Relaxed point defects in BaPbS2 (P21/c)

Each is one defect in a periodic cell, named by the atoms that it adds and removes. Nearby atoms may have rearranged, and its site needn't be the most stable one. Unless it was free, the lattice is the bulk crystal's, which may come from another functional.

K in place of one Ba atom (Ba15KPb16S32, charge +1), loosely relaxed in r2SCAN:
64
Lattice="0.5212 0 -12.6112 0 12.6547 0 12.257 0 6.5595" pbc="T T T"
Pb 3.584 10.91 -10.957
S 1.398 4.174 -10.817
S 2.896 2.71 -10.617
S 3.421 10.725 -8.22
S 0.605 1.575 -7.798
S 6.886 1.598 -7.76
Pb 3.245 1.886 -7.828
Ba 0.387 4.698 -7.781
S 6.273 7.899 -7.811
Pb 3.519 8.006 -7.79
Ba 6.529 11.081 -7.798
Pb 9.637 1.697 -7.662
Ba 6.676 4.758 -7.717
S 9.781 4.42 -7.252
S 3.494 4.522 -7.313
S 3.306 8.205 -5.026
S 9.584 8.126 -4.922
Ba 0.203 1.552 -4.67
Pb 3.374 10.955 -4.665
S 6.126 11.092 -4.658
Ba 6.435 1.591 -4.6
S 0.455 4.741 -4.619
Pb 3.233 4.688 -4.58
S 6.808 4.775 -4.585
Ba 6.431 7.946 -4.647
K 12.463 1.296 -4.503
Pb 9.496 4.55 -4.505
Ba 12.676 7.845 -4.489
Pb 9.68 10.853 -4.54
S 12.429 10.863 -4.502
S 3.313 1.921 -4.3
S 9.486 1.858 -4.186
S 3.172 10.819 -1.913
S 9.43 10.736 -1.786
Pb 3.288 8.082 -1.633
S 0.401 1.544 -1.547
Pb 3.089 1.72 -1.548
Pb 9.382 1.651 -1.464
Ba 0.149 4.641 -1.476
Ba 6.479 4.764 -1.469
S 6.022 7.915 -1.492
Ba 6.288 11.086 -1.499
S 6.62 1.591 -1.416
S 12.288 7.847 -1.369
Pb 9.535 8.017 -1.408
Ba 12.543 11.062 -1.365
S 3.316 4.551 -1.208
S 9.53 4.391 -0.97
S 3.058 8.223 1.196
Pb 3.528 5.182 1.4
S 9.331 8.207 1.353
Ba 6.313 1.632 1.715
Pb 9.331 4.63 1.746
S 6.48 4.811 1.707
Ba 6.242 8.052 1.674
S 5.815 11.175 1.65
Ba 12.406 7.91 1.82
Pb 9.417 10.93 1.789
S 12.147 11.05 1.805
S 9.325 1.919 2.173
S 9.161 10.706 4.534
Pb 9.283 7.975 4.931
S 12.039 7.821 4.986
Ba 12.274 11.051 4.978

K in place of one Ba atom (Ba15KPb16S32, atomic moments summing to 0.7 μB), relaxed in r2SCAN:
64
Lattice="0.5212 0 -12.6112 0 12.6547 0 12.257 0 6.5595" pbc="T T T"
K 0.504 1.578 -11.012
Pb 3.478 4.586 -10.981
S 0.789 4.785 -10.993
Pb 3.629 10.97 -10.944
S 3.655 1.882 -10.58
S 3.421 10.781 -8.203
Pb 3.341 1.714 -7.866
Ba 0.377 4.713 -7.887
S 0.646 1.575 -7.818
S 6.246 7.896 -7.796
Pb 3.504 8.043 -7.81
Ba 6.539 11.068 -7.783
S 6.946 1.562 -7.715
Pb 9.691 1.712 -7.679
Ba 6.641 4.729 -7.733
S 3.494 4.435 -7.418
S 9.744 4.444 -7.298
S 3.284 8.222 -5.065
S 9.537 8.229 -4.945
Ba 0.254 1.59 -4.697
Pb 3.246 4.628 -4.66
S 0.515 4.762 -4.694
Pb 3.361 10.951 -4.657
Ba 6.495 1.592 -4.583
S 6.793 4.763 -4.568
Ba 6.399 7.922 -4.633
S 6.094 11.091 -4.646
Pb 9.544 4.562 -4.547
Ba 12.649 7.913 -4.505
Pb 9.712 10.958 -4.541
S 12.415 11.047 -4.509
S 3.363 1.898 -4.239
S 9.598 1.862 -4.187
S 3.148 10.783 -1.902
S 9.411 10.776 -1.783
S 0.382 1.579 -1.562
Pb 3.067 1.723 -1.491
Pb 9.409 1.709 -1.474
Ba 0.107 4.715 -1.516
S 5.992 7.896 -1.487
Pb 3.243 8.045 -1.498
Ba 6.262 11.065 -1.488
S 6.668 1.558 -1.41
Ba 6.38 4.733 -1.426
S 12.266 7.907 -1.352
Pb 9.532 8.045 -1.383
Ba 12.526 11.105 -1.385
S 3.23 4.452 -1.117
S 9.495 4.427 -1.003
S 3.024 8.25 1.248
S 9.281 8.229 1.364
Ba 6.273 1.591 1.735
S 6.536 4.765 1.735
Ba 6.135 7.92 1.672
S 5.859 11.094 1.661
Pb 9.276 4.611 1.751
Ba 12.394 7.92 1.804
Pb 9.396 10.952 1.777
S 12.122 11.083 1.791
S 9.38 1.889 2.166
S 9.158 10.768 4.521
S 12.002 7.904 4.943
Pb 9.265 8.03 4.922
Ba 12.263 11.102 4.983

K in place of one Ba atom (Ba31KPb32S64, charge -1), relaxed in r2SCAN:
128
Lattice="-11.9963 0 -12.8651 12.5176 -12.6547 0.2539 -12.5176 -12.6547 -0.2539" pbc="T T T"
S -15.22 -17.082 -11.733
S -15.23 -4.455 -11.737
S -8.962 -17.077 -11.605
S -8.967 -4.432 -11.602
S -18.64 -14.222 -11.452
Pb -15.13 -14.346 -11.351
Ba -18.266 -11.066 -11.387
Pb -15.241 -8.024 -11.368
S -17.98 -7.896 -11.384
K -12.009 -23.726 -11.26
S -11.742 -20.498 -11.252
Ba -12.108 -17.388 -11.315
S -12.381 -14.221 -11.325
Ba -12.003 -11.065 -11.257
S -11.739 -7.904 -11.257
Ba -12.122 -4.747 -11.321
Pb -9.032 -20.72 -11.226
Ba -5.856 -17.394 -11.193
Pb -8.868 -14.345 -11.222
S -6.125 -14.223 -11.202
Pb -8.989 -8.032 -11.229
Ba -5.855 -4.733 -11.192
Pb -8.887 -1.674 -11.213
Pb -2.545 -14.352 -11.103
S 0.162 -14.284 -11.072
Ba -5.754 -11.054 -11.135
Pb -2.717 -8.09 -11.11
S -5.488 -7.889 -11.132
S -15.15 -10.768 -10.965
S -8.875 -23.436 -10.843
S -8.897 -10.768 -10.831
S -2.667 -10.797 -10.747
S -15.35 -14.544 -8.589
S -9.095 -14.541 -8.459
S -9.095 -1.883 -8.454
S -2.839 -14.534 -8.336
S -12.504 -17.416 -8.164
Pb -15.248 -17.287 -8.192
Ba -12.243 -14.244 -8.167
S -18.109 -11.087 -8.227
Pb -15.37 -10.953 -8.204
Pb -9.164 -23.619 -8.116
Ba -12.131 -20.62 -8.143
Pb -8.998 -17.286 -8.062
S -11.87 -11.085 -8.105
Pb -9.121 -10.952 -8.071
Ba -12.132 -7.918 -8.106
Pb -9 -4.62 -8.061
Ba -5.879 -20.578 -7.984
S -6.248 -17.415 -8.043
Ba -5.986 -14.246 -8.044
Ba 0.271 -14.205 -7.954
S -5.621 -11.095 -7.976
Pb -2.851 -10.962 -8.017
Ba -5.875 -7.931 -7.988
S -6.249 -4.761 -8.041
Ba -5.982 -1.589 -8.044
S 0.021 -17.406 -7.912
Pb -2.723 -17.271 -7.937
S 0.64 -11.087 -7.799
S -9.024 -20.861 -7.69
S -9.025 -8.213 -7.686
S -2.766 -20.865 -7.568
S -2.766 -8.218 -7.58
S -9.226 -17.093 -5.301
S -9.225 -4.436 -5.299
S -2.967 -17.096 -5.174
S -2.967 -4.441 -5.177
S -12.63 -14.229 -5.015
Ba -12.263 -11.06 -4.96
Ba -6.116 -17.392 -4.887
Pb -9.128 -14.353 -4.913
S -6.378 -14.225 -4.893
Pb -9.266 -8.046 -4.915
S -12.011 -7.894 -4.944
Ba -6.117 -4.737 -4.885
Ba -6.007 -23.716 -4.826
Pb -2.993 -20.693 -4.801
S -5.745 -20.55 -4.827
Ba 0.142 -17.391 -4.76
Pb -2.856 -14.356 -4.798
S -0.113 -14.229 -4.772
Ba -6.006 -11.063 -4.832
Pb -2.992 -8.042 -4.82
S -5.744 -7.897 -4.825
Ba 0.143 -4.741 -4.758
Pb -2.857 -1.701 -4.786
Pb 3.391 -14.353 -4.664
Ba 0.255 -11.063 -4.695
Pb 3.255 -8.031 -4.685
S 0.507 -7.897 -4.702
S 6.141 -14.225 -4.64
S -9.152 -10.778 -4.534
S -2.897 -23.427 -4.408
S -2.896 -10.776 -4.403
S 3.364 -10.768 -4.256
S -9.362 -14.54 -2.154
S -3.098 -14.54 -2.035
S -3.096 -1.886 -2.029
S 3.163 -14.539 -1.904
S -12.161 -11.085 -1.844
Ba -6.139 -20.582 -1.673
S -6.509 -17.414 -1.738
Pb -9.262 -17.277 -1.746
Ba -6.25 -14.244 -1.731
S -5.866 -11.086 -1.67
Pb -9.456 -10.951 -1.747
Ba -6.142 -7.923 -1.674
Pb -3.104 -23.601 -1.626
S -0.249 -17.415 -1.609
Pb -2.994 -17.282 -1.626
Ba 0.012 -14.245 -1.61
Pb -3.124 -10.955 -1.644
Ba 0.123 -7.92 -1.55
S -0.241 -4.755 -1.613
Pb -2.988 -4.629 -1.626
Ba 0.009 -1.56 -1.576
Ba 0.124 -20.611 -1.505
S 6.007 -17.414 -1.483
Pb 3.257 -17.283 -1.495
Ba 6.275 -14.245 -1.482
S 0.387 -11.086 -1.536
Pb 3.138 -10.956 -1.506
S 6.645 -11.092 -1.416
S -3.032 -20.863 -1.274
S -3.027 -8.211 -1.268
S 3.231 -20.866 -1.14
S 3.23 -8.213 -1.124
